Relaxed surfaces of Pt6TiSn (P4/mmm)

Miller indices refer to the conventional cell with roughly a = 4.0 Å, c = 15.9 Å. A slab's termination, or an adsorbate's site, needn't be the most stable one. Unless it was free, the lattice is the bulk crystal's, which may come from another functional.

A (001) slab (12 Pt, 2 Sn and 2 Ti atoms), relaxed in RPBE with the first 8 atoms held:
16
Lattice="4.0222 0 0 0 4.0222 0 0 0 28.751" pbc="T T F"
Pt 2.011 0 6.147
Pt 0 2.011 6.147
Ti 0 0 7.878
Pt 2.011 2.011 8.025
Pt 2.011 0 9.968
Pt 0 2.011 9.968
Ti 0 0 11.945
Pt 2.011 2.011 11.917
Pt 2.011 0 13.826
Pt 0 2.011 13.826
Pt 2.011 2.011 15.918
Sn 0 0 16.031
Pt 2.011 0 18.047
Pt 0 2.011 18.047
Pt 2.011 2.011 20.019
Sn 0 0 20.363

A (001) slab (12 Pt, 2 Sn and 2 Ti atoms), relaxed in RPBE with the first 8 atoms held:
16
Lattice="4.0222 0 0 0 4.0222 0 0 0 28.751" pbc="T T F"
Sn 0 0 5.905
Pt 2.011 2.011 6.23
Pt 2.011 0 8.203
Pt 0 2.011 8.203
Sn 0 0 10.267
Pt 2.011 2.011 10.286
Pt 2.011 0 12.415
Pt 0 2.011 12.415
Ti 0 0 14.316
Pt 2.011 2.011 14.326
Pt 2.011 0 16.258
Pt 0 2.011 16.258
Pt 2.011 2.011 18.204
Ti 0 0 18.355
Pt 2.011 0 20.082
Pt 0 2.011 20.082

A (001) slab with H added as an adsorbate (1 H, 48 Pt, 8 Sn and 8 Ti atoms), relaxed in RPBE with the first 32 atoms held:
65
Lattice="8.0443 0 0 0 8.0443 0 0 0 28.751" pbc="T T F"
Pt 2.011 0 6.147
Pt 6.033 0 6.147
Pt 0 2.011 6.147
Pt 4.022 2.011 6.147
Pt 2.011 4.022 6.147
Pt 6.033 4.022 6.147
Pt 0 6.033 6.147
Pt 4.022 6.033 6.147
Ti 0 0 7.878
Ti 4.022 0 7.878
Ti 0 4.022 7.878
Ti 4.022 4.022 7.878
Pt 2.011 2.011 8.025
Pt 6.033 2.011 8.025
Pt 2.011 6.033 8.025
Pt 6.033 6.033 8.025
Pt 2.011 0 9.968
Pt 6.033 0 9.968
Pt 0 2.011 9.968
Pt 4.022 2.011 9.968
Pt 2.011 4.022 9.968
Pt 6.033 4.022 9.968
Pt 0 6.033 9.968
Pt 4.022 6.033 9.968
Ti 0 0 11.945
Ti 4.022 0 11.945
Pt 2.011 2.011 11.917
Pt 6.033 2.011 11.917
Ti 0 4.022 11.945
Ti 4.022 4.022 11.945
Pt 2.011 6.033 11.917
Pt 6.033 6.033 11.917
Pt 2.011 0.001 13.828
Pt 6.033 0 13.829
Pt 0.001 2.011 13.828
Pt 4.021 2.011 13.828
Pt 2.011 4.021 13.828
Pt 6.033 4.022 13.829
Pt 0 6.033 13.829
Pt 4.022 6.033 13.829
Pt 2.011 2.011 15.931
Pt 6.033 2.011 15.922
Pt 2.011 6.033 15.922
Pt 6.033 6.033 15.917
Sn 0.005 0.005 16.027
Sn 4.018 0.005 16.027
Sn 0.005 4.018 16.027
Sn 4.018 4.018 16.027
Pt 6.033 0.002 18.032
Pt 6.033 4.02 18.032
Pt 0.002 6.033 18.032
Pt 4.02 6.033 18.032
Pt 2.011 0.02 18.071
Pt 0.02 2.011 18.071
Pt 4.002 2.011 18.071
Pt 2.011 4.002 18.071
Pt 6.033 2.011 20
Pt 2.011 6.033 20
Pt 6.033 6.033 20.008
Pt 2.011 2.011 20.205
Sn 0 0 20.332
Sn 4.022 0 20.332
Sn 0 4.022 20.332
Sn 4.022 4.022 20.332
H 2.011 2.011 21.803

A (001) slab with H added as an adsorbate (1 H, 48 Pt, 8 Sn and 8 Ti atoms), relaxed in RPBE with the first 32 atoms held:
65
Lattice="8.0443 0 0 0 8.0443 0 0 0 28.751" pbc="T T F"
Sn 0 0 5.905
Sn 4.022 0 5.905
Sn 0 4.022 5.905
Sn 4.022 4.022 5.905
Pt 2.011 2.011 6.23
Pt 6.033 2.011 6.23
Pt 2.011 6.033 6.23
Pt 6.033 6.033 6.23
Pt 2.011 0 8.203
Pt 6.033 0 8.203
Pt 0 2.011 8.203
Pt 4.022 2.011 8.203
Pt 2.011 4.022 8.203
Pt 6.033 4.022 8.203
Pt 0 6.033 8.203
Pt 4.022 6.033 8.203
Sn 0 0 10.267
Sn 4.022 0 10.267
Pt 2.011 2.011 10.286
Pt 6.033 2.011 10.286
Sn 0 4.022 10.267
Sn 4.022 4.022 10.267
Pt 2.011 6.033 10.286
Pt 6.033 6.033 10.286
Pt 2.011 0 12.415
Pt 6.033 0 12.415
Pt 0 2.011 12.415
Pt 4.022 2.011 12.415
Pt 2.011 4.022 12.415
Pt 6.033 4.022 12.415
Pt 0 6.033 12.415
Pt 4.022 6.033 12.415
Ti 0.002 0 14.316
Ti 4.023 0 14.314
Pt 2.01 2.012 14.324
Pt 6.031 2.012 14.326
Ti 0.002 4.02 14.316
Ti 4.022 4.02 14.316
Pt 2.01 6.036 14.326
Pt 6.035 6.031 14.325
Pt 2.012 0.001 16.265
Pt 6.029 0.001 16.252
Pt 0.004 2.011 16.256
Pt 4.021 2.01 16.265
Pt 2.012 4.018 16.256
Pt 6.032 4.017 16.261
Pt 0.005 6.034 16.261
Pt 4.021 6.037 16.252
Pt 2.004 2.018 18.211
Pt 6.074 1.999 18.205
Pt 2.023 5.992 18.205
Pt 6.033 6.033 18.193
Ti 4.033 4.022 18.344
Ti 8.038 4.029 18.349
Ti 0 8.033 18.344
Ti 4.029 8.038 18.346
Pt 4.045 2.013 20.061
Pt 8.018 2.038 20.141
Pt 1.985 4.048 20.141
Pt 6.02 4.031 20.076
Pt 4.027 6.032 20.075
Pt 8.035 6.046 20.076
Pt 2.009 8.021 20.061
Pt 6.035 8.039 20.075
H 1.262 2.76 21.133

A (001) slab with CO added as an adsorbate (1 C, 1 O, 48 Pt, 8 Sn and 8 Ti atoms), relaxed in RPBE with the first 32 atoms held:
66
Lattice="8.0443 0 0 0 8.0443 0 0 0 28.751" pbc="T T F"
Pt 2.011 0 6.147
Pt 6.033 0 6.147
Pt 0 2.011 6.147
Pt 4.022 2.011 6.147
Pt 2.011 4.022 6.147
Pt 6.033 4.022 6.147
Pt 0 6.033 6.147
Pt 4.022 6.033 6.147
Ti 0 0 7.878
Ti 4.022 0 7.878
Ti 0 4.022 7.878
Ti 4.022 4.022 7.878
Pt 2.011 2.011 8.025
Pt 6.033 2.011 8.025
Pt 2.011 6.033 8.025
Pt 6.033 6.033 8.025
Pt 2.011 0 9.968
Pt 6.033 0 9.968
Pt 0 2.011 9.968
Pt 4.022 2.011 9.968
Pt 2.011 4.022 9.968
Pt 6.033 4.022 9.968
Pt 0 6.033 9.968
Pt 4.022 6.033 9.968
Ti 0 0 11.945
Ti 4.022 0 11.945
Pt 2.011 2.011 11.917
Pt 6.033 2.011 11.917
Ti 0 4.022 11.945
Ti 4.022 4.022 11.945
Pt 2.011 6.033 11.917
Pt 6.033 6.033 11.917
Pt 2.011 0.002 13.829
Pt 6.033 0.001 13.827
Pt 0.002 2.011 13.829
Pt 4.02 2.011 13.829
Pt 2.011 4.02 13.829
Pt 6.033 4.021 13.827
Pt 0.001 6.033 13.827
Pt 4.021 6.033 13.827
Pt 6.032 2.011 15.92
Pt 2.011 6.032 15.92
Pt 6.033 6.033 15.892
Sn 0.016 0.016 16.025
Sn 4.006 0.016 16.025
Pt 2.011 2.011 15.965
Sn 0.016 4.006 16.025
Sn 4.006 4.006 16.025
Pt 6.033 0.012 17.996
Pt 6.033 4.011 17.996
Pt 0.011 6.033 17.996
Pt 4.011 6.033 17.996
Pt 2.011 0.033 18.125
Pt 0.033 2.011 18.125
Pt 3.989 2.011 18.127
Pt 2.011 3.989 18.127
Pt 6.035 2.011 20.008
Pt 2.011 6.035 20.008
Pt 6.033 6.033 19.969
Pt 2.014 2.015 20.321
Sn 4.087 4.086 20.298
Sn 7.98 4.086 20.297
Sn 4.086 7.981 20.297
Sn 7.981 7.981 20.296
C 2.007 2.008 22.186
O 2.006 2.006 23.347

A (001) slab with CO added as an adsorbate (1 C, 1 O, 48 Pt, 8 Sn and 8 Ti atoms), relaxed in RPBE with the first 32 atoms held:
66
Lattice="8.0443 0 0 0 8.0443 0 0 0 28.751" pbc="T T F"
Sn 0 0 5.905
Sn 4.022 0 5.905
Sn 0 4.022 5.905
Sn 4.022 4.022 5.905
Pt 2.011 2.011 6.23
Pt 6.033 2.011 6.23
Pt 2.011 6.033 6.23
Pt 6.033 6.033 6.23
Pt 2.011 0 8.203
Pt 6.033 0 8.203
Pt 0 2.011 8.203
Pt 4.022 2.011 8.203
Pt 2.011 4.022 8.203
Pt 6.033 4.022 8.203
Pt 0 6.033 8.203
Pt 4.022 6.033 8.203
Sn 0 0 10.267
Sn 4.022 0 10.267
Pt 2.011 2.011 10.286
Pt 6.033 2.011 10.286
Sn 0 4.022 10.267
Sn 4.022 4.022 10.267
Pt 2.011 6.033 10.286
Pt 6.033 6.033 10.286
Pt 2.011 0 12.415
Pt 6.033 0 12.415
Pt 0 2.011 12.415
Pt 4.022 2.011 12.415
Pt 2.011 4.022 12.415
Pt 6.033 4.022 12.415
Pt 0 6.033 12.415
Pt 4.022 6.033 12.415
Ti 0 0.005 14.312
Ti 4.022 0.003 14.318
Pt 2.023 2.011 14.325
Pt 6.021 2.011 14.325
Ti 0 4.017 14.312
Ti 4.022 4.02 14.318
Pt 2.005 6.033 14.325
Pt 6.039 6.033 14.325
Pt 0 2.011 16.217
Pt 4.022 6.033 16.242
Pt 2.019 0.005 16.262
Pt 6.025 0.005 16.262
Pt 4.023 2.011 16.302
Pt 2.019 4.017 16.262
Pt 6.026 4.017 16.262
Pt 0 6.033 16.264
Pt 1.883 2.011 18.227
Pt 6.16 2.011 18.227
Pt 2.028 6.033 18.196
Pt 6.017 6.033 18.195
Ti 4.022 0.007 18.35
Ti 0 4.047 18.346
Ti 4.022 4.016 18.35
Ti 0 8.019 18.345
Pt 4.024 2.011 20.032
Pt 2.017 4.038 20.071
Pt 6.029 4.04 20.07
Pt 0.001 6.033 20.083
Pt 4.022 6.034 20.077
Pt 2.016 8.029 20.071
Pt 6.029 8.027 20.069
Pt 0.003 2.012 20.36
C 8.032 2.013 22.244
O 8.028 2.014 23.403

A (114) slab (48 Pt, 8 Sn and 8 Ti atoms), relaxed in RPBE:
64
Lattice="5.6882 0 0 0 19.7789 0 0 0 21.883" pbc="T T F"
Sn 0 4.915 7.229
Sn 2.844 9.906 7.275
Pt 1.464 2.354 7.45
Pt 4.224 2.354 7.45
Pt 2.844 4.898 7.399
Pt 1.415 7.43 7.426
Pt 4.273 7.43 7.426
Pt 0 9.961 7.48
Pt 1.428 12.524 7.494
Pt 4.261 12.524 7.494
Pt 2.844 14.86 7.524
Pt 1.382 17.326 7.507
Pt 4.306 17.326 7.507
Pt 0 19.691 7.464
Ti 2.844 0.015 7.631
Ti 0 14.869 7.662
Ti 2.844 13.228 9.609
Ti 0 18.132 9.616
Pt 1.409 0.708 9.748
Pt 4.279 0.708 9.748
Sn 2.844 3.302 9.718
Pt 1.422 5.766 9.746
Pt 4.266 5.766 9.746
Sn 0 8.286 9.676
Pt 0 3.247 9.836
Pt 2.844 8.326 9.805
Pt 1.425 10.88 9.845
Pt 4.263 10.88 9.845
Pt 0 13.256 9.795
Pt 1.424 15.689 9.813
Pt 4.264 15.689 9.813
Pt 2.844 18.094 9.796
Pt 0 6.716 12.047
Pt 1.425 18.863 12.038
Pt 4.263 18.863 12.038
Pt 2.844 1.638 12.078
Pt 1.422 4.198 12.137
Pt 4.266 4.198 12.137
Pt 1.409 9.255 12.135
Pt 4.279 9.255 12.135
Pt 2.844 11.648 12.087
Pt 1.424 14.054 12.07
Pt 4.264 14.054 12.07
Pt 0 16.486 12.088
Sn 0 1.678 12.207
Sn 2.844 6.661 12.165
Ti 0 11.61 12.267
Ti 2.844 16.515 12.274
Ti 0 14.874 14.221
Ti 2.844 9.948 14.252
Pt 0 0.002 14.403
Pt 1.464 7.61 14.433
Pt 4.224 7.61 14.433
Pt 0 10.052 14.419
Pt 1.382 12.417 14.376
Pt 4.306 12.417 14.376
Pt 2.844 14.882 14.359
Pt 1.428 17.219 14.389
Pt 4.261 17.219 14.389
Pt 1.415 2.533 14.457
Pt 4.273 2.533 14.457
Pt 2.844 5.066 14.484
Sn 2.844 0.058 14.608
Sn 0 5.048 14.654

A (114) slab with H added as an adsorbate (1 H, 96 Pt, 16 Sn and 16 Ti atoms), relaxed in RPBE with the first 64 atoms held:
129
Lattice="11.3764 0 0 0 19.7789 0 0 0 21.883" pbc="T T F"
Sn 0 4.915 5.979
Sn 5.688 4.915 5.979
Sn 2.844 9.906 6.025
Sn 8.532 9.906 6.025
Pt 2.844 4.898 6.149
Pt 8.532 4.898 6.149
Pt 1.464 2.354 6.2
Pt 4.224 2.354 6.2
Pt 7.152 2.354 6.2
Pt 9.913 2.354 6.2
Pt 1.415 7.43 6.176
Pt 4.273 7.43 6.176
Pt 7.103 7.43 6.176
Pt 9.962 7.43 6.176
Pt 0 9.961 6.23
Pt 5.688 9.961 6.23
Pt 1.428 12.524 6.244
Pt 4.261 12.524 6.244
Pt 7.116 12.524 6.244
Pt 9.949 12.524 6.244
Pt 0 19.691 6.214
Pt 5.688 19.691 6.214
Pt 2.844 14.86 6.274
Pt 8.532 14.86 6.274
Pt 1.382 17.326 6.257
Pt 4.306 17.326 6.257
Pt 7.07 17.326 6.257
Pt 9.994 17.326 6.257
Ti 2.844 0.015 6.381
Ti 8.532 0.015 6.381
Ti 0 14.869 6.412
Ti 5.688 14.869 6.412
Sn 0 8.286 8.426
Sn 5.688 8.286 8.426
Ti 2.844 13.228 8.359
Ti 8.532 13.228 8.359
Ti 0 18.132 8.366
Ti 5.688 18.132 8.366
Pt 1.409 0.708 8.498
Pt 4.279 0.708 8.498
Pt 7.097 0.708 8.498
Pt 9.967 0.708 8.498
Sn 2.844 3.302 8.468
Sn 8.532 3.302 8.468
Pt 1.422 5.766 8.496
Pt 4.266 5.766 8.496
Pt 7.11 5.766 8.496
Pt 9.954 5.766 8.496
Pt 0 13.256 8.545
Pt 5.688 13.256 8.545
Pt 2.844 18.094 8.546
Pt 8.532 18.094 8.546
Pt 0 3.247 8.586
Pt 5.688 3.247 8.586
Pt 2.844 8.326 8.555
Pt 8.532 8.326 8.555
Pt 1.425 10.88 8.595
Pt 4.263 10.88 8.595
Pt 7.113 10.88 8.595
Pt 9.951 10.88 8.595
Pt 1.424 15.689 8.563
Pt 4.264 15.689 8.563
Pt 7.112 15.689 8.563
Pt 9.952 15.689 8.563
Pt 2.844 1.638 10.829
Pt 8.532 1.635 10.828
Pt 0.011 6.715 10.808
Pt 5.677 6.715 10.808
Pt 2.844 11.639 10.838
Pt 8.532 11.644 10.834
Pt 1.424 14.049 10.82
Pt 4.264 14.049 10.82
Pt 7.112 14.05 10.82
Pt 9.952 14.05 10.82
Pt -0.001 16.482 10.839
Pt 5.689 16.482 10.839
Pt 1.426 18.858 10.786
Pt 4.262 18.858 10.786
Pt 7.112 18.861 10.788
Pt 9.952 18.861 10.788
Sn 0.003 1.674 10.95
Sn 5.685 1.674 10.95
Pt 1.427 4.202 10.894
Pt 4.261 4.202 10.894
Pt 7.111 4.192 10.88
Pt 9.954 4.192 10.88
Sn 2.844 6.659 10.919
Sn 8.532 6.659 10.91
Pt 1.414 9.242 10.891
Pt 4.274 9.242 10.891
Pt 7.095 9.251 10.883
Pt 9.969 9.251 10.883
Ti 0 11.605 11.015
Ti 5.688 11.605 11.015
Ti 2.844 16.509 11.021
Ti 8.532 16.51 11.021
Ti 8.532 9.946 12.997
Ti 2.844 9.979 12.991
Ti 5.691 14.868 12.969
Ti 11.374 14.868 12.969
Pt 1.385 12.408 13.125
Pt 4.303 12.408 13.125
Pt 7.071 12.412 13.123
Pt 9.994 12.412 13.123
Pt 2.844 14.876 13.109
Pt 8.532 14.88 13.109
Pt 1.429 17.211 13.138
Pt 4.259 17.211 13.138
Pt 7.114 17.215 13.137
Pt 9.951 17.215 13.137
Pt 0.009 -0.001 13.151
Pt 5.679 -0.001 13.151
Pt 1.419 2.525 13.207
Pt 4.27 2.525 13.207
Pt 7.104 2.506 13.202
Pt 9.96 2.506 13.202
Pt 8.532 5.056 13.228
Pt 1.442 7.609 13.233
Pt 4.247 7.609 13.233
Pt 7.157 7.609 13.183
Pt 9.908 7.609 13.183
Pt 0 10.047 13.167
Pt 5.688 10.047 13.167
Pt 2.844 5.049 13.288
Sn 2.844 0.042 13.359
Sn 8.532 0.035 13.362
Sn 5.718 5.016 13.369
Sn 11.346 5.016 13.369
H 2.844 6.744 14.161

A (114) slab with H added as an adsorbate (1 H, 96 Pt, 16 Sn and 16 Ti atoms), relaxed in RPBE with the first 64 atoms held:
129
Lattice="11.3764 0 0 0 19.7789 0 0 0 21.883" pbc="T T F"
Sn 0 4.915 5.979
Sn 5.688 4.915 5.979
Sn 2.844 9.906 6.025
Sn 8.532 9.906 6.025
Pt 2.844 4.898 6.149
Pt 8.532 4.898 6.149
Pt 1.464 2.354 6.2
Pt 4.224 2.354 6.2
Pt 7.152 2.354 6.2
Pt 9.913 2.354 6.2
Pt 1.415 7.43 6.176
Pt 4.273 7.43 6.176
Pt 7.103 7.43 6.176
Pt 9.962 7.43 6.176
Pt 0 9.961 6.23
Pt 5.688 9.961 6.23
Pt 1.428 12.524 6.244
Pt 4.261 12.524 6.244
Pt 7.116 12.524 6.244
Pt 9.949 12.524 6.244
Pt 0 19.691 6.214
Pt 5.688 19.691 6.214
Pt 2.844 14.86 6.274
Pt 8.532 14.86 6.274
Pt 1.382 17.326 6.257
Pt 4.306 17.326 6.257
Pt 7.07 17.326 6.257
Pt 9.994 17.326 6.257
Ti 2.844 0.015 6.381
Ti 8.532 0.015 6.381
Ti 0 14.869 6.412
Ti 5.688 14.869 6.412
Sn 0 8.286 8.426
Sn 5.688 8.286 8.426
Ti 2.844 13.228 8.359
Ti 8.532 13.228 8.359
Ti 0 18.132 8.366
Ti 5.688 18.132 8.366
Pt 1.409 0.708 8.498
Pt 4.279 0.708 8.498
Pt 7.097 0.708 8.498
Pt 9.967 0.708 8.498
Sn 2.844 3.302 8.468
Sn 8.532 3.302 8.468
Pt 1.422 5.766 8.496
Pt 4.266 5.766 8.496
Pt 7.11 5.766 8.496
Pt 9.954 5.766 8.496
Pt 0 13.256 8.545
Pt 5.688 13.256 8.545
Pt 2.844 18.094 8.546
Pt 8.532 18.094 8.546
Pt 0 3.247 8.586
Pt 5.688 3.247 8.586
Pt 2.844 8.326 8.555
Pt 8.532 8.326 8.555
Pt 1.425 10.88 8.595
Pt 4.263 10.88 8.595
Pt 7.113 10.88 8.595
Pt 9.951 10.88 8.595
Pt 1.424 15.689 8.563
Pt 4.264 15.689 8.563
Pt 7.112 15.689 8.563
Pt 9.952 15.689 8.563
Pt 2.845 1.624 10.83
Pt 8.533 1.637 10.829
Pt 0.029 6.713 10.822
Pt 5.664 6.713 10.82
Pt 2.845 11.638 10.838
Pt 8.534 11.644 10.836
Pt 1.425 14.048 10.821
Pt 4.265 14.048 10.821
Pt 7.113 14.05 10.819
Pt 9.953 14.05 10.819
Pt 0.001 16.482 10.838
Pt 5.688 16.482 10.838
Pt 1.425 18.858 10.788
Pt 4.264 18.857 10.788
Pt 7.114 18.858 10.788
Pt 9.951 18.859 10.788
Pt 1.422 4.179 10.879
Pt 4.27 4.181 10.88
Pt 7.112 4.203 10.885
Pt 9.955 4.204 10.886
Sn 2.846 6.655 10.922
Sn 8.534 6.66 10.906
Pt 1.418 9.242 10.894
Pt 4.274 9.242 10.894
Pt 7.094 9.25 10.88
Pt 9.974 9.249 10.879
Sn 5.691 1.67 10.95
Sn 11.374 1.67 10.95
Ti 5.692 11.607 11.014
Ti 11.374 11.607 11.014
Ti 2.845 16.508 11.023
Ti 8.533 16.511 11.021
Ti 8.535 9.943 12.993
Ti 2.847 9.999 12.987
Ti 5.693 14.873 12.97
Ti 11.374 14.873 12.97
Pt 1.389 12.403 13.127
Pt 4.302 12.403 13.127
Pt 7.071 12.419 13.124
Pt 9.997 12.419 13.124
Pt 2.845 14.876 13.11
Pt 8.533 14.879 13.109
Pt 1.428 17.212 13.139
Pt 4.262 17.212 13.139
Pt 7.117 17.213 13.138
Pt 9.95 17.213 13.138
Pt 1.415 2.503 13.203
Pt 4.274 2.504 13.204
Pt 7.104 2.525 13.202
Pt 9.961 2.525 13.201
Pt 2.844 5.007 13.204
Pt 8.532 5.067 13.234
Pt 1.423 7.582 13.23
Pt 4.272 7.582 13.232
Pt 7.16 7.611 13.181
Pt 9.908 7.61 13.179
Pt 5.699 10.053 13.166
Pt 11.369 10.053 13.165
Pt 5.694 19.774 13.152
Pt 11.372 19.773 13.153
Sn 2.845 0.035 13.364
Sn 8.533 0.047 13.364
Sn 5.701 5.023 13.401
Sn 11.365 5.023 13.4
H 2.847 7.878 14.264

A (114) slab with CO added as an adsorbate (1 C, 1 O, 96 Pt, 16 Sn and 16 Ti atoms), relaxed in RPBE with the first 64 atoms held:
130
Lattice="11.3764 0 0 0 19.7789 0 0 0 21.883" pbc="T T F"
Sn 0 4.915 5.979
Sn 5.688 4.915 5.979
Sn 2.844 9.906 6.025
Sn 8.532 9.906 6.025
Pt 2.844 4.898 6.149
Pt 8.532 4.898 6.149
Pt 1.464 2.354 6.2
Pt 4.224 2.354 6.2
Pt 7.152 2.354 6.2
Pt 9.913 2.354 6.2
Pt 1.415 7.43 6.176
Pt 4.273 7.43 6.176
Pt 7.103 7.43 6.176
Pt 9.962 7.43 6.176
Pt 0 9.961 6.23
Pt 5.688 9.961 6.23
Pt 1.428 12.524 6.244
Pt 4.261 12.524 6.244
Pt 7.116 12.524 6.244
Pt 9.949 12.524 6.244
Pt 0 19.691 6.214
Pt 5.688 19.691 6.214
Pt 2.844 14.86 6.274
Pt 8.532 14.86 6.274
Pt 1.382 17.326 6.257
Pt 4.306 17.326 6.257
Pt 7.07 17.326 6.257
Pt 9.994 17.326 6.257
Ti 2.844 0.015 6.381
Ti 8.532 0.015 6.381
Ti 0 14.869 6.412
Ti 5.688 14.869 6.412
Sn 0 8.286 8.426
Sn 5.688 8.286 8.426
Ti 2.844 13.228 8.359
Ti 8.532 13.228 8.359
Ti 0 18.132 8.366
Ti 5.688 18.132 8.366
Pt 1.409 0.708 8.498
Pt 4.279 0.708 8.498
Pt 7.097 0.708 8.498
Pt 9.967 0.708 8.498
Sn 2.844 3.302 8.468
Sn 8.532 3.302 8.468
Pt 1.422 5.766 8.496
Pt 4.266 5.766 8.496
Pt 7.11 5.766 8.496
Pt 9.954 5.766 8.496
Pt 0 13.256 8.545
Pt 5.688 13.256 8.545
Pt 2.844 18.094 8.546
Pt 8.532 18.094 8.546
Pt 0 3.247 8.586
Pt 5.688 3.247 8.586
Pt 2.844 8.326 8.555
Pt 8.532 8.326 8.555
Pt 1.425 10.88 8.595
Pt 4.263 10.88 8.595
Pt 7.113 10.88 8.595
Pt 9.951 10.88 8.595
Pt 1.424 15.689 8.563
Pt 4.264 15.689 8.563
Pt 7.112 15.689 8.563
Pt 9.952 15.689 8.563
Pt 2.844 1.62 10.829
Pt 8.532 1.643 10.825
Pt 0.058 6.707 10.85
Pt 5.63 6.707 10.85
Pt 2.844 11.63 10.839
Pt 8.532 11.638 10.833
Pt 1.424 14.046 10.82
Pt 4.264 14.046 10.82
Pt 7.112 14.048 10.819
Pt 9.953 14.048 10.819
Pt 0.001 16.481 10.838
Pt 5.687 16.481 10.838
Pt 1.425 18.856 10.787
Pt 4.263 18.856 10.787
Pt 7.115 18.858 10.788
Pt 9.95 18.858 10.788
Sn 5.692 1.663 10.947
Sn 11.373 1.663 10.947
Pt 1.418 4.166 10.875
Pt 4.271 4.166 10.875
Pt 7.112 4.212 10.884
Pt 9.952 4.212 10.884
Sn 2.844 6.649 10.916
Sn 8.532 6.664 10.906
Pt 1.425 9.225 10.904
Pt 4.263 9.225 10.904
Pt 7.087 9.238 10.881
Pt 9.978 9.238 10.881
Ti 5.692 11.599 11.009
Ti 11.373 11.599 11.009
Ti 2.844 16.505 11.021
Ti 8.532 16.508 11.019
Ti 8.532 9.943 12.988
Ti 2.844 10.056 12.982
Ti 5.695 14.875 12.968
Ti 11.37 14.875 12.968
Pt 1.386 12.405 13.125
Pt 4.302 12.405 13.125
Pt 7.071 12.413 13.118
Pt 9.993 12.413 13.118
Pt 2.844 14.876 13.109
Pt 8.532 14.876 13.106
Pt 1.427 17.211 13.139
Pt 4.261 17.211 13.139
Pt 7.116 17.211 13.137
Pt 9.949 17.211 13.137
Pt 1.414 2.487 13.204
Pt 4.274 2.487 13.204
Pt 7.106 2.513 13.195
Pt 9.959 2.513 13.195
Pt 2.844 4.983 13.186
Pt 8.532 5.065 13.238
Pt 7.155 7.603 13.193
Pt 9.91 7.603 13.193
Pt 5.695 10.053 13.172
Pt 11.369 10.053 13.172
Pt 5.693 19.769 13.155
Pt 11.371 19.769 13.155
Pt 1.434 7.604 13.334
Pt 4.254 7.604 13.334
Sn 2.844 0.023 13.368
Sn 8.532 0.036 13.365
Sn 5.711 4.999 13.39
Sn 11.354 4.999 13.39
C 2.844 7.655 14.795
O 2.844 7.705 15.979

A (114) slab with CO added as an adsorbate (1 C, 1 O, 96 Pt, 16 Sn and 16 Ti atoms), relaxed in RPBE with the first 64 atoms held:
130
Lattice="11.3764 0 0 0 19.7789 0 0 0 21.883" pbc="T T F"
Sn 0 4.915 5.979
Sn 5.688 4.915 5.979
Sn 2.844 9.906 6.025
Sn 8.532 9.906 6.025
Pt 2.844 4.898 6.149
Pt 8.532 4.898 6.149
Pt 1.464 2.354 6.2
Pt 4.224 2.354 6.2
Pt 7.152 2.354 6.2
Pt 9.913 2.354 6.2
Pt 1.415 7.43 6.176
Pt 4.273 7.43 6.176
Pt 7.103 7.43 6.176
Pt 9.962 7.43 6.176
Pt 0 9.961 6.23
Pt 5.688 9.961 6.23
Pt 1.428 12.524 6.244
Pt 4.261 12.524 6.244
Pt 7.116 12.524 6.244
Pt 9.949 12.524 6.244
Pt 0 19.691 6.214
Pt 5.688 19.691 6.214
Pt 2.844 14.86 6.274
Pt 8.532 14.86 6.274
Pt 1.382 17.326 6.257
Pt 4.306 17.326 6.257
Pt 7.07 17.326 6.257
Pt 9.994 17.326 6.257
Ti 2.844 0.015 6.381
Ti 8.532 0.015 6.381
Ti 0 14.869 6.412
Ti 5.688 14.869 6.412
Sn 0 8.286 8.426
Sn 5.688 8.286 8.426
Ti 2.844 13.228 8.359
Ti 8.532 13.228 8.359
Ti 0 18.132 8.366
Ti 5.688 18.132 8.366
Pt 1.409 0.708 8.498
Pt 4.279 0.708 8.498
Pt 7.097 0.708 8.498
Pt 9.967 0.708 8.498
Sn 2.844 3.302 8.468
Sn 8.532 3.302 8.468
Pt 1.422 5.766 8.496
Pt 4.266 5.766 8.496
Pt 7.11 5.766 8.496
Pt 9.954 5.766 8.496
Pt 0 13.256 8.545
Pt 5.688 13.256 8.545
Pt 2.844 18.094 8.546
Pt 8.532 18.094 8.546
Pt 0 3.247 8.586
Pt 5.688 3.247 8.586
Pt 2.844 8.326 8.555
Pt 8.532 8.326 8.555
Pt 1.425 10.88 8.595
Pt 4.263 10.88 8.595
Pt 7.113 10.88 8.595
Pt 9.951 10.88 8.595
Pt 1.424 15.689 8.563
Pt 4.264 15.689 8.563
Pt 7.112 15.689 8.563
Pt 9.952 15.689 8.563
Pt 2.829 1.608 10.839
Pt 8.525 1.64 10.823
Pt 11.346 6.713 10.793
Pt 2.866 11.628 10.84
Pt 8.53 11.638 10.835
Pt 1.428 14.046 10.818
Pt 4.268 14.046 10.82
Pt 7.119 14.049 10.813
Pt 9.957 14.05 10.82
Pt 0.003 16.481 10.838
Pt 5.69 16.479 10.839
Pt 1.426 18.852 10.787
Pt 4.265 18.852 10.786
Pt 7.117 18.855 10.788
Pt 9.953 18.86 10.788
Sn 5.688 1.653 10.947
Pt 4.249 4.128 10.856
Pt 1.402 4.18 10.89
Pt 7.104 4.222 10.876
Pt 9.943 4.187 10.884
Sn 2.803 6.637 10.879
Sn 8.496 6.66 10.901
Pt 7.066 9.223 10.859
Pt 1.404 9.256 10.878
Pt 9.962 9.252 10.883
Sn 11.369 1.661 10.951
Pt 5.539 6.682 10.979
Pt 4.239 9.194 10.958
Ti 5.69 11.602 11.004
Ti 11.373 11.606 11.008
Ti 2.847 16.504 11.022
Ti 8.537 16.51 11.019
Ti 8.533 9.946 12.986
Ti 2.81 10.016 12.99
Ti 0 14.872 12.968
Ti 5.697 14.872 12.969
Pt 1.475 7.574 13.122
Pt 1.399 12.403 13.12
Pt 4.314 12.411 13.127
Pt 7.081 12.443 13.118
Pt 10.003 12.414 13.12
Pt 2.848 14.874 13.109
Pt 8.544 14.882 13.106
Pt 1.432 17.209 13.139
Pt 4.264 17.211 13.139
Pt 7.119 17.209 13.139
Pt 9.956 17.218 13.138
Pt 1.422 2.509 13.208
Pt 4.276 2.49 13.205
Pt 7.117 2.501 13.189
Pt 9.967 2.506 13.203
Pt 2.879 5.022 13.176
Pt 8.559 5.059 13.233
Pt 7.217 7.615 13.19
Pt 9.945 7.606 13.176
Pt 0.017 10.046 13.165
Pt 5.758 10.084 13.159
Pt 0.015 19.775 13.159
Pt 5.701 19.764 13.158
Sn 2.853 0.024 13.368
Sn 8.547 0.027 13.367
Sn 0.006 5.013 13.385
Sn 5.74 4.965 13.365
Pt 4.338 7.67 13.466
C 3.998 7.697 15.292
O 3.835 7.728 16.438
